Relaxed structures: Ru(0001) on Sn-ended CaSnO3(010) (orthorhombic perovskite structure)

The metal film is strained to fit the substrate, and the learned potential PET-MAD placed it. DFT then relaxed the substrate's upper half and the film's two nearest planes, with the rest of the film rigid.

The strained film alone (40 Ru atoms), relaxed in r2SCAN+rVV10:
40
Lattice="5.4976 0 0 0 11.3406 0 0 0 33.6803" pbc="T T F"
Ru 0.676 2.128 21.788
Ru 3.42 2.137 21.786
Ru 1.716 4.424 21.771
Ru 4.431 4.456 21.769
Ru 0.228 6.628 21.798
Ru 2.909 6.661 21.793
Ru 1.045 9.009 21.752
Ru 3.893 8.957 21.775
Ru 2.334 11.185 21.791
Ru 5.058 11.214 21.782
Ru 2.061 1.403 23.832
Ru 4.796 1.411 23.839
Ru 0.375 3.686 23.836
Ru 3.125 3.685 23.839
Ru 1.554 5.919 23.849
Ru 4.29 5.93 23.838
Ru 2.544 8.237 23.841
Ru 5.313 8.221 23.837
Ru 0.947 10.482 23.846
Ru 3.713 10.467 23.843
Ru 0.633 2.152 25.978
Ru 3.382 2.152 25.978
Ru 1.733 4.42 25.978
Ru 4.481 4.42 25.978
Ru 0.083 6.688 25.978
Ru 2.832 6.688 25.978
Ru 1.183 8.956 25.978
Ru 3.932 8.956 25.978
Ru 2.282 11.224 25.978
Ru 5.031 11.224 25.978
Ru 2.099 1.395 28.106
Ru 4.848 1.395 28.106
Ru 0.45 3.664 28.106
Ru 3.199 3.664 28.106
Ru 1.549 5.932 28.106
Ru 4.298 5.932 28.106
Ru 2.649 8.2 28.106
Ru 5.397 8.2 28.106
Ru 0.999 10.468 28.106
Ru 3.748 10.468 28.106

The substrate's slab alone (16 Ca, 48 O and 16 Sn atoms), relaxed in r2SCAN+rVV10:
80
Lattice="5.4976 0 0 0 11.3406 0 0 0 33.6803" pbc="T T F"
O 3.223 2.606 5.5
O 5.018 5.441 5.5
O 3.223 8.276 5.5
O 5.018 11.111 5.5
Ca 2.871 0.36 5.681
Ca 5.37 3.195 5.681
Ca 2.871 6.03 5.681
Ca 5.37 8.865 5.681
O 1.03 1.754 7.066
O 1.713 4.588 7.066
O 1.03 7.424 7.066
O 1.713 10.258 7.066
Sn 0.014 0.015 7.451
Sn 2.73 2.851 7.451
Sn 0.014 5.686 7.451
Sn 2.73 8.521 7.451
O 3.796 1.109 7.883
O 4.446 3.944 7.883
O 3.796 6.779 7.883
O 4.446 9.614 7.883
O 0.565 0.222 9.436
Ca 5.422 2.525 9.439
O 2.181 3.057 9.436
Ca 2.822 5.36 9.44
O 0.565 5.892 9.436
Ca 5.422 8.195 9.439
O 2.181 8.728 9.436
Ca 2.822 11.03 9.44
O 3.829 1.135 10.986
O 4.417 3.97 10.986
O 3.829 6.805 10.986
O 4.417 9.64 10.986
Sn 0.001 0 11.4
Sn 2.747 2.835 11.4
Sn 0.001 5.67 11.4
Sn 2.747 8.505 11.4
O 1.084 1.697 11.836
O 1.665 4.532 11.836
O 1.084 7.367 11.836
O 1.665 10.203 11.836
Ca 2.662 0.31 13.371
O 3.331 2.618 13.373
Ca 0.086 3.145 13.371
O 4.914 5.453 13.373
Ca 2.662 5.98 13.371
O 3.331 8.288 13.373
Ca 0.086 8.815 13.371
O 4.914 11.123 13.373
O 1.1 1.687 14.891
O 1.647 4.522 14.891
O 1.1 7.357 14.891
O 1.647 10.193 14.891
Sn 5.495 0.011 15.334
Sn 2.749 2.846 15.334
Sn 5.495 5.681 15.334
Sn 2.749 8.516 15.334
O 3.848 1.164 15.812
O 4.397 3.999 15.812
O 3.848 6.835 15.812
O 4.397 9.67 15.812
O 0.584 0.219 17.296
O 2.163 3.054 17.295
O 0.584 5.889 17.296
O 2.163 8.724 17.295
Ca 5.382 2.551 17.385
Ca 2.862 5.387 17.385
Ca 5.382 8.222 17.385
Ca 2.862 11.057 17.385
O 3.921 1.233 18.922
O 4.323 4.069 18.922
O 3.921 6.904 18.922
O 4.323 9.739 18.922
Sn 2.651 2.81 19.245
Sn 0.096 5.645 19.245
Sn 2.651 8.48 19.245
Sn 0.096 11.316 19.245
O 1.017 1.729 19.672
O 1.729 4.564 19.672
O 1.017 7.4 19.672
O 1.729 10.235 19.672

The strained film alone (40 Ru atoms), relaxed in r2SCAN+rVV10:
40
Lattice="5.4976 0 0 0 11.3406 0 0 0 33.6803" pbc="T T F"
Ru 1.571 1.531 21.964
Ru 4.32 1.531 21.964
Ru 2.671 3.799 21.964
Ru 5.42 3.799 21.964
Ru 1.022 6.067 21.964
Ru 3.77 6.067 21.964
Ru 2.121 8.335 21.964
Ru 4.87 8.335 21.964
Ru 0.472 10.603 21.964
Ru 3.221 10.603 21.964
Ru 0.213 0.801 24.021
Ru 2.962 0.801 24.021
Ru 1.312 3.069 24.021
Ru 4.061 3.069 24.021
Ru 2.412 5.338 24.021
Ru 5.161 5.338 24.021
Ru 0.763 7.606 24.021
Ru 3.511 7.606 24.021
Ru 1.862 9.874 24.021
Ru 4.611 9.874 24.021
Ru 1.553 1.543 26.159
Ru 4.302 1.543 26.159
Ru 2.653 3.811 26.159
Ru 5.402 3.811 26.159
Ru 1.003 6.079 26.159
Ru 3.752 6.079 26.159
Ru 2.103 8.348 26.159
Ru 4.852 8.348 26.159
Ru 0.454 10.616 26.159
Ru 3.202 10.616 26.159
Ru 0.27 0.787 28.287
Ru 3.019 0.787 28.287
Ru 1.37 3.055 28.287
Ru 4.119 3.055 28.287
Ru 2.469 5.323 28.287
Ru 5.218 5.323 28.287
Ru 0.82 7.592 28.287
Ru 3.569 7.592 28.287
Ru 1.92 9.86 28.287
Ru 4.668 9.86 28.287
